Relaxed structures: Im-3m Na(110) on C2/m Pt3Si(110)

8 cells of Na(110) on 4 of Pt3Si(110), with [3-31] along [1-1-2]; the film is strained by +3.5% and +1.3% in the plane and −2.0% along its normal. The learned potential PET-MAD placed the film on the substrate, for up to three pairs of terminations. DFT then relaxed up to 6 Å on each side of the interface, with the rest of the substrate held and the rest of the film rigid, and the same atoms of each slab alone.

The interface (32 Na, 72 Pt and 24 Si atoms), relaxed in r2SCAN+rVV10:
128
Lattice="-8.0037 4.8232 0 -5.5224 -9.6463 0 0 0 35.84" pbc="T T F"
Pt -5.151 -8.344 6.518
Pt -7.772 -3.521 6.518
Pt -2.39 -3.521 6.518
Pt -5.011 1.302 6.518
Pt -7.885 -7.675 6.696
Si -12.117 -5.594 6.7
Si -6.735 -5.594 6.7
Pt -10.506 -2.852 6.696
Pt -5.123 -2.852 6.696
Si -9.356 -0.771 6.7
Si -3.973 -0.771 6.7
Pt -7.745 1.971 6.696
Pt -9.764 -5.549 6.76
Pt -4.382 -5.549 6.76
Pt -7.003 -0.726 6.76
Pt -1.62 -0.726 6.76
Si -9.09 -7.009 8.646
Si -11.711 -2.186 8.646
Si -6.329 -2.186 8.646
Si -8.95 2.638 8.646
Pt -6.035 -6.957 8.764
Pt -8.657 -2.134 8.764
Pt -3.274 -2.134 8.764
Pt -5.895 2.689 8.764
Pt -13.345 -4.885 8.851
Pt -7.963 -4.885 8.851
Pt -10.584 -0.062 8.851
Pt -5.201 -0.062 8.851
Pt -10.642 -4.27 9.226
Pt -5.26 -4.269 9.226
Pt -7.881 0.554 9.226
Pt -2.498 0.554 9.226
Pt -8.012 -6.774 10.868
Pt -10.633 -1.951 10.868
Pt -5.251 -1.951 10.868
Pt -7.872 2.872 10.868
Pt -10.695 -6.189 11.283
Pt -5.313 -6.189 11.283
Pt -12.576 -4.039 11.334
Si -9.538 -4.048 11.347
Pt -7.194 -4.039 11.334
Si -4.155 -4.048 11.347
Pt -7.934 -1.366 11.283
Pt -2.551 -1.366 11.283
Pt -9.815 0.784 11.334
Si -6.777 0.775 11.347
Pt -4.433 0.784 11.334
Si -1.394 0.775 11.347
Si -11.852 -5.439 13.289
Pt -8.813 -5.448 13.302
Si -6.469 -5.439 13.289
Pt -3.431 -5.448 13.302
Si -9.091 -0.616 13.289
Pt -6.052 -0.624 13.302
Si -3.708 -0.616 13.289
Pt -0.67 -0.624 13.302
Pt -10.695 -3.297 13.353
Pt -5.312 -3.297 13.353
Pt -7.934 1.526 13.353
Pt -2.551 1.526 13.353
Pt -5.365 -7.532 13.76
Pt -7.987 -2.7 13.761
Pt -2.604 -2.708 13.775
Pt -5.226 2.115 13.777
Pt -5.37 -5.242 15.442
Pt -8.015 -0.388 15.449
Pt -10.758 -5.231 15.453
Pt -2.623 -0.412 15.456
Pt -8.04 -4.638 15.75
Pt -5.423 -9.455 15.77
Pt -2.667 -4.626 15.81
Pt -5.299 0.182 15.798
Pt -7.375 -7.353 15.854
Pt -9.99 -2.509 15.851
Pt -4.599 -2.524 15.853
Pt -7.205 2.296 15.888
Si -4.317 -7.328 16.001
Si -6.939 -2.459 15.969
Si -1.528 -2.506 15.996
Si -4.192 2.327 16.028
Si -6.743 -8.731 17.814
Si -9.278 -3.975 17.76
Si -3.948 -3.96 17.841
Pt -11.636 -3.953 17.936
Pt -6.294 -3.943 17.854
Si -6.469 0.875 17.899
Pt -5.556 -6.665 17.997
Pt -8.195 -1.856 17.986
Pt -2.79 -1.887 17.972
Pt -8.825 0.857 17.977
Pt -3.559 0.858 17.973
Pt -5.426 3.015 18.033
Pt -8.242 -6.025 18.183
Pt -10.903 -1.204 18.211
Pt -5.489 -1.231 18.205
Pt -8.176 3.684 18.164
Na -5.289 -8.508 20.363
Na -6.311 -4.963 20.438
Na -9.958 -3.16 20.419
Na -10.417 0.6 20.424
Na -9.395 -7.114 20.532
Na -7.102 -1.018 20.54
Na -3.444 -0.79 20.472
Na -7.358 2.45 20.514
Na -4.033 -6.417 23.425
Na -11.41 -5.236 23.498
Na -4.727 -2.818 23.473
Na -1.585 0.179 23.534
Na -7.756 -5.858 23.612
Na -5.327 0.779 23.558
Na -8.986 1.378 23.645
Na -8.399 -2.242 23.653
Na -5.604 -7.949 26.468
Na -9.295 -7.346 26.468
Na -6.224 -4.332 26.468
Na -9.916 -3.729 26.468
Na -3.153 -1.317 26.468
Na -6.844 -0.714 26.468
Na -10.536 -0.111 26.468
Na -7.465 2.903 26.468
Na -4.068 -6.438 29.364
Na -7.759 -5.835 29.364
Na -11.451 -5.232 29.364
Na -4.688 -2.821 29.364
Na -8.38 -2.218 29.364
Na -1.617 0.194 29.364
Na -5.308 0.797 29.364
Na -9 1.4 29.364

The slab of C2/m Pt3Si(110) alone (72 Pt and 24 Si atoms), relaxed in r2SCAN+rVV10:
96
Lattice="-8.0037 4.8232 0 -5.5224 -9.6463 0 0 0 25.6" pbc="T T F"
Pt -5.151 -8.344 7.001
Pt -7.772 -3.521 7.001
Pt -2.39 -3.521 7.001
Pt -5.011 1.302 7.001
Pt -7.885 -7.675 7.178
Si -12.117 -5.594 7.183
Si -6.735 -5.594 7.183
Pt -9.764 -5.549 7.243
Pt -4.382 -5.549 7.243
Pt -10.506 -2.852 7.178
Pt -5.123 -2.852 7.178
Si -9.356 -0.771 7.183
Si -3.973 -0.771 7.183
Pt -7.003 -0.726 7.243
Pt -1.62 -0.726 7.243
Pt -7.745 1.971 7.178
Si -9.09 -7.009 9.128
Si -11.711 -2.186 9.128
Si -6.329 -2.186 9.128
Si -8.95 2.638 9.128
Pt -6.035 -6.957 9.246
Pt -8.657 -2.134 9.246
Pt -3.274 -2.134 9.246
Pt -5.895 2.689 9.246
Pt -13.345 -4.885 9.334
Pt -7.963 -4.885 9.334
Pt -10.584 -0.062 9.334
Pt -5.201 -0.062 9.334
Pt -10.642 -4.27 9.708
Pt -5.26 -4.269 9.708
Pt -7.881 0.554 9.708
Pt -2.498 0.554 9.708
Pt -8.012 -6.774 11.35
Pt -10.633 -1.951 11.35
Pt -5.251 -1.951 11.35
Pt -7.872 2.872 11.35
Pt -10.695 -6.189 11.765
Pt -5.313 -6.189 11.765
Pt -12.576 -4.039 11.817
Si -9.538 -4.048 11.829
Pt -7.194 -4.039 11.817
Si -4.155 -4.048 11.829
Pt -7.934 -1.366 11.765
Pt -2.551 -1.366 11.765
Pt -9.815 0.784 11.817
Si -6.777 0.775 11.829
Pt -4.433 0.784 11.817
Si -1.394 0.775 11.829
Si -11.852 -5.439 13.772
Pt -8.813 -5.448 13.784
Si -6.469 -5.439 13.772
Pt -3.431 -5.448 13.784
Pt -10.695 -3.297 13.836
Pt -5.312 -3.297 13.836
Si -9.091 -0.616 13.772
Pt -6.052 -0.624 13.784
Si -3.708 -0.616 13.772
Pt -0.67 -0.624 13.784
Pt -7.934 1.526 13.836
Pt -2.551 1.526 13.836
Pt -5.367 -7.537 14.259
Pt -7.988 -2.714 14.259
Pt -2.606 -2.714 14.259
Pt -5.227 2.109 14.259
Pt -10.768 -5.215 15.907
Pt -5.385 -5.215 15.908
Pt -8.006 -0.392 15.908
Pt -2.624 -0.392 15.907
Pt -5.448 -9.447 16.278
Pt -8.069 -4.624 16.278
Pt -2.686 -4.624 16.278
Pt -5.308 0.2 16.277
Pt -7.355 -7.341 16.366
Pt -9.976 -2.518 16.366
Pt -4.594 -2.518 16.366
Pt -7.215 2.305 16.366
Si -4.313 -7.311 16.477
Si -6.934 -2.488 16.477
Si -1.552 -2.488 16.477
Si -4.173 2.335 16.476
Si -6.648 -8.717 18.43
Pt -5.51 -6.639 18.436
Pt -11.624 -3.933 18.354
Si -9.269 -3.894 18.43
Pt -6.241 -3.933 18.354
Si -3.886 -3.893 18.43
Pt -8.131 -1.816 18.436
Pt -2.748 -1.816 18.436
Pt -8.863 0.89 18.354
Si -6.508 0.93 18.43
Pt -3.48 0.89 18.354
Pt -5.369 3.007 18.436
Pt -8.251 -5.977 18.626
Pt -10.873 -1.154 18.625
Pt -5.49 -1.154 18.625
Pt -8.111 3.669 18.625

The strained slab of Im-3m Na(110) alone (32 Na atoms), relaxed in r2SCAN+rVV10:
32
Lattice="-8.0037 4.8232 0 -5.5224 -9.6463 0 0 0 22.4" pbc="T T F"
Na -5.6 -7.942 6.875
Na -9.291 -7.338 6.884
Na -6.214 -4.318 6.875
Na -9.91 -3.719 6.877
Na -3.151 -1.3 6.882
Na -6.835 -0.701 6.882
Na -10.522 -0.099 6.874
Na -7.46 2.919 6.886
Na -4.061 -6.434 9.724
Na -7.751 -5.831 9.726
Na -11.44 -5.229 9.729
Na -4.681 -2.82 9.73
Na -8.37 -2.218 9.73
Na -1.607 0.201 9.727
Na -5.3 0.798 9.734
Na -8.998 1.408 9.735
Na -5.597 -7.936 12.63
Na -9.289 -7.333 12.63
Na -6.218 -4.318 12.63
Na -9.909 -3.715 12.63
Na -3.146 -1.304 12.63
Na -6.838 -0.701 12.63
Na -10.53 -0.098 12.63
Na -7.458 2.916 12.63
Na -4.061 -6.424 15.526
Na -7.753 -5.822 15.526
Na -11.445 -5.219 15.526
Na -4.682 -2.807 15.526
Na -8.373 -2.204 15.526
Na -1.61 0.207 15.526
Na -5.302 0.81 15.526
Na -8.994 1.413 15.526

The interface (32 Na, 72 Pt and 24 Si atoms), relaxed in r2SCAN+rVV10:
128
Lattice="-8.0037 4.8232 0 -5.5224 -9.6463 0 0 0 35.84" pbc="T T F"
Si -9.307 -7 6.528
Pt -6.22 -7.021 6.528
Si -11.928 -2.177 6.528
Pt -8.841 -2.197 6.528
Si -6.546 -2.177 6.528
Pt -3.459 -2.197 6.528
Si -9.167 2.647 6.528
Pt -6.08 2.626 6.528
Pt -8.224 -4.898 6.681
Pt -2.841 -4.898 6.681
Pt -5.463 -0.074 6.681
Pt -0.08 -0.074 6.681
Pt -10.905 -4.3 6.763
Pt -5.522 -4.3 6.763
Pt -8.144 0.523 6.763
Pt -2.761 0.523 6.763
Pt -8.027 -6.845 8.642
Pt -10.648 -2.022 8.642
Pt -5.265 -2.022 8.642
Pt -7.886 2.802 8.642
Si -9.529 -4.108 8.75
Si -4.147 -4.108 8.75
Si -6.768 0.715 8.75
Si -1.386 0.715 8.75
Pt -10.733 -6.146 9.009
Pt -5.351 -6.146 9.009
Pt -7.972 -1.322 9.009
Pt -2.59 -1.322 9.009
Pt -12.604 -4.002 9.109
Pt -7.222 -4.002 9.109
Pt -9.843 0.821 9.109
Pt -4.461 0.822 9.109
Si -11.852 -5.439 10.987
Pt -8.813 -5.448 10.999
Si -6.469 -5.439 10.987
Pt -3.431 -5.448 10.999
Si -9.091 -0.616 10.987
Pt -6.052 -0.624 10.999
Si -3.708 -0.616 10.987
Pt -0.67 -0.624 10.999
Pt -10.695 -3.297 11.051
Pt -5.312 -3.297 11.051
Pt -7.934 1.526 11.051
Pt -2.551 1.526 11.051
Pt -5.382 -7.548 11.461
Pt -8.004 -2.725 11.461
Pt -2.621 -2.725 11.461
Pt -5.242 2.098 11.461
Pt -10.765 -5.207 13.137
Pt -5.382 -5.207 13.137
Pt -8.004 -0.384 13.137
Pt -2.621 -0.384 13.137
Pt -5.443 -9.433 13.506
Si -4.244 -7.314 13.539
Pt -8.07 -4.613 13.53
Pt -2.692 -4.612 13.52
Si -6.869 -2.492 13.546
Si -1.472 -2.495 13.533
Pt -5.307 0.209 13.53
Pt -7.312 -7.32 13.609
Pt -9.924 -2.506 13.603
Pt -4.544 -2.491 13.61
Pt -7.148 2.304 13.615
Si -4.12 2.318 13.558
Pt -11.527 -3.912 15.519
Pt -6.114 -3.9 15.509
Pt -8.786 0.914 15.506
Pt -3.358 0.923 15.54
Pt -5.378 -6.589 15.592
Pt -7.997 -1.783 15.574
Pt -2.631 -1.77 15.581
Pt -5.235 3.03 15.597
Si -6.548 -8.667 15.673
Si -9.188 -3.847 15.699
Si -3.782 -3.85 15.698
Si -6.455 0.997 15.812
Pt -8.109 -5.95 15.938
Pt -10.703 -1.13 15.918
Pt -5.362 -1.081 15.943
Pt -7.952 3.701 15.883
Pt -5.258 -8.391 17.839
Pt -7.819 -3.687 17.773
Si -6.69 -5.771 17.901
Pt -2.479 -3.57 17.853
Si -3.919 -0.934 17.901
Pt -5.038 1.153 17.885
Pt -7.709 1.845 17.938
Si -6.674 3.996 17.913
Pt -7.902 -7.806 18.038
Pt -10.508 -3.024 17.974
Pt -5.151 -2.954 17.966
Si -9.51 -0.888 18.004
Pt -9.906 -5.695 18.12
Pt -4.407 -5.672 18.106
Pt -7.218 -0.882 18.111
Pt -1.634 -0.874 18.061
Na -8.473 -2.611 20.317
Na -12.103 -2.763 20.383
Na -5.493 -0.617 20.401
Na -8.986 1.148 20.382
Na -5.819 2.698 20.367
Na -8.127 -6.035 20.452
Na -4.448 -4.026 20.49
Na -1.721 0.273 20.558
Na -10.001 -4.517 23.427
Na -6.273 -5.11 23.524
Na -3.183 -2.063 23.471
Na -10.56 -0.883 23.463
Na -3.844 1.521 23.508
Na -6.909 -1.5 23.565
Na -7.521 2.143 23.592
Na -5.635 -8.688 23.65
Na -4.128 -7.2 26.437
Na -7.819 -6.597 26.437
Na -11.511 -5.995 26.437
Na -4.748 -3.583 26.437
Na -8.44 -2.98 26.437
Na -1.676 -0.569 26.437
Na -5.368 0.034 26.437
Na -9.06 0.637 26.437
Na -5.663 -8.704 29.333
Na -6.283 -5.086 29.333
Na -9.975 -4.483 29.333
Na -3.212 -2.072 29.333
Na -6.904 -1.469 29.333
Na -10.595 -0.866 29.333
Na -3.832 1.546 29.333
Na -7.524 2.149 29.333

The slab of C2/m Pt3Si(110) alone (72 Pt and 24 Si atoms), relaxed in r2SCAN+rVV10:
96
Lattice="-8.0037 4.8232 0 -5.5224 -9.6463 0 0 0 25.6" pbc="T T F"
Si -9.307 -7 7.041
Pt -6.22 -7.021 7.041
Si -11.928 -2.177 7.041
Pt -8.841 -2.197 7.041
Si -6.546 -2.177 7.041
Pt -3.459 -2.197 7.041
Si -9.167 2.647 7.041
Pt -6.08 2.626 7.041
Pt -8.224 -4.898 7.194
Pt -2.841 -4.898 7.194
Pt -5.463 -0.074 7.194
Pt -0.08 -0.074 7.194
Pt -10.905 -4.3 7.276
Pt -5.522 -4.3 7.276
Pt -8.144 0.523 7.276
Pt -2.761 0.523 7.276
Pt -8.027 -6.845 9.155
Pt -10.648 -2.022 9.155
Pt -5.265 -2.022 9.155
Pt -7.886 2.802 9.155
Si -9.529 -4.108 9.263
Si -4.147 -4.108 9.263
Si -6.768 0.715 9.263
Si -1.386 0.715 9.263
Pt -10.733 -6.146 9.522
Pt -5.351 -6.146 9.522
Pt -7.972 -1.322 9.522
Pt -2.59 -1.322 9.522
Pt -12.604 -4.002 9.621
Pt -7.222 -4.002 9.621
Pt -9.843 0.821 9.621
Pt -4.461 0.822 9.621
Si -11.852 -5.439 11.5
Pt -8.813 -5.448 11.512
Si -6.469 -5.439 11.5
Pt -3.431 -5.448 11.512
Si -9.091 -0.616 11.5
Pt -6.052 -0.624 11.512
Si -3.708 -0.616 11.5
Pt -0.67 -0.624 11.512
Pt -10.695 -3.297 11.564
Pt -5.312 -3.297 11.564
Pt -7.934 1.526 11.564
Pt -2.551 1.526 11.564
Pt -5.382 -7.548 11.974
Pt -8.004 -2.725 11.974
Pt -2.621 -2.725 11.974
Pt -5.242 2.098 11.974
Pt -10.765 -5.207 13.65
Pt -5.382 -5.207 13.65
Pt -8.004 -0.384 13.65
Pt -2.621 -0.384 13.65
Pt -5.459 -9.443 14.033
Pt -8.08 -4.619 14.033
Pt -2.697 -4.62 14.033
Pt -5.319 0.203 14.032
Pt -7.294 -7.323 14.143
Si -4.245 -7.322 14.06
Pt -9.915 -2.499 14.142
Si -6.865 -2.498 14.059
Pt -4.532 -2.5 14.143
Si -1.483 -2.498 14.059
Pt -7.153 2.323 14.143
Si -4.105 2.324 14.06
Pt -11.526 -3.913 15.987
Pt -6.144 -3.913 15.987
Pt -8.765 0.911 15.987
Pt -3.383 0.91 15.988
Pt -5.368 -6.591 16.082
Pt -7.989 -1.768 16.083
Pt -2.607 -1.768 16.083
Pt -5.229 3.054 16.083
Si -6.575 -8.639 16.32
Si -9.196 -3.816 16.319
Si -3.814 -3.816 16.32
Si -6.436 1.007 16.325
Pt -8.086 -5.909 16.463
Pt -10.708 -1.085 16.463
Pt -5.325 -1.085 16.463
Pt -7.946 3.738 16.463
Pt -5.191 -8.463 18.331
Pt -7.813 -3.64 18.331
Pt -2.43 -3.641 18.332
Pt -5.051 1.183 18.335
Pt -7.864 -7.864 18.41
Pt -10.485 -3.04 18.409
Pt -5.102 -3.041 18.409
Pt -7.723 1.783 18.41
Si -6.796 -5.758 18.568
Pt -9.883 -5.727 18.572
Pt -4.502 -5.728 18.572
Si -9.415 -0.935 18.567
Pt -7.121 -0.904 18.572
Si -4.034 -0.935 18.568
Pt -1.741 -0.905 18.572
Si -6.654 3.888 18.568
